Relaxed crystal structures

BaP3 (C2/m), relaxed in r2SCAN+rVV10:
{"group": "C2/m", "cell": {"a": 11.673, "b": 7.665, "c": 4.765, "beta": 112.65}, "sites": [["Ba", "4i", 0.173, 0, 0.314], ["P", "4i", 0.408, 0, 0.0197], ["P", "8j", 0.0839, 0.2668, 0.7095]]}

Ba2AsP5 (Cm), relaxed in r2SCAN+rVV10:
{"group": "Cm", "cell": {"a": 9.806, "b": 7.468, "c": 5.911, "beta": 113.81}, "sites": [["Ba", "2a", 0.6594, 0, 0.347], ["Ba", "2a", 0.3404, 0, 0.6528], ["As", "2a", 0.984, 0, 0.187], ["P", "2a", 0.0171, 0, 0.8056], ["P", "4b", 0.8514, 0.2629, 0.1639], ["P", "4b", 0.1393, 0.2506, 0.8266]]}

Ba2AsP5 (Cm), relaxed in r2SCAN:
{"group": "Cm", "cell": {"a": 9.843, "b": 7.515, "c": 5.962, "beta": 113.68}, "sites": [["Ba", "2a", 0.6594, 0, 0.347], ["Ba", "2a", 0.3405, 0, 0.6533], ["As", "2a", 0.9828, 0, 0.1851], ["P", "2a", 0.0188, 0, 0.809], ["P", "4b", 0.851, 0.2617, 0.163], ["P", "4b", 0.1399, 0.2493, 0.8284]]}

BaCaP6 (Cm), relaxed in r2SCAN+rVV10:
{"group": "Cm", "cell": {"a": 9.274, "b": 7.309, "c": 5.732, "beta": 113.17}, "sites": [["Ba", "2a", 0.662, 0, 0.359], ["Ca", "2a", 0.3365, 0, 0.6626], ["P", "2a", 0.989, 0, 0.1947], ["P", "2a", 0.0153, 0, 0.819], ["P", "4b", 0.8595, 0.2582, 0.1737], ["P", "4b", 0.1409, 0.252, 0.821]]}

Ba2AsP5 (Cm), relaxed in r2SCAN+rVV10:
{"group": "Cm", "cell": {"a": 11.771, "b": 7.715, "c": 4.814, "beta": 112.78}, "sites": [["Ba", "2a", 0.171, 0, 0.316], ["Ba", "2a", 0.8278, 0, 0.7013], ["As", "2a", 0.4041, 0, 0.0126], ["P", "2a", 0.5988, 0, 0.9858], ["P", "4b", 0.087, 0.2664, 0.7178], ["P", "4b", 0.9179, 0.2598, 0.3104]]}

Ba2AsP5 (P1), relaxed in r2SCAN+rVV10:
{"group": "P1", "cell": {"a": 7.022, "b": 7.017, "c": 4.809, "alpha": 108.91, "beta": 108.86, "gamma": 66.89}, "sites": [["Ba", "1a", 0.173, 0.173, 0.314], ["Ba", "1a", 0.8143, 0.8396, 0.6803], ["P", "1a", 0.3952, 0.4168, 0.0177], ["P", "1a", 0.5706, 0.611, 0.9879], ["As", "1a", 0.8162, 0.3618, 0.7175], ["P", "1a", 0.334, 0.8236, 0.7042], ["P", "1a", 0.1697, 0.6528, 0.2867], ["P", "1a", 0.6357, 0.1891, 0.2766]]}

Ba2AsP5 (P1), relaxed in r2SCAN+rVV10:
{"group": "P1", "cell": {"a": 6.164, "b": 6.162, "c": 5.916, "alpha": 108.58, "beta": 108.9, "gamma": 74.55}, "sites": [["Ba", "1a", 0.6615, 0.6615, 0.3524], ["Ba", "1a", 0.3357, 0.3338, 0.6488], ["P", "1a", 0.9954, 0.9663, 0.1754], ["P", "1a", 0.0193, 0.0131, 0.8172], ["As", "1a", 0.6054, 0.115, 0.1696], ["P", "1a", 0.1143, 0.5956, 0.1628], ["P", "1a", 0.3864, 0.8793, 0.8198], ["P", "1a", 0.8877, 0.3855, 0.8314]]}
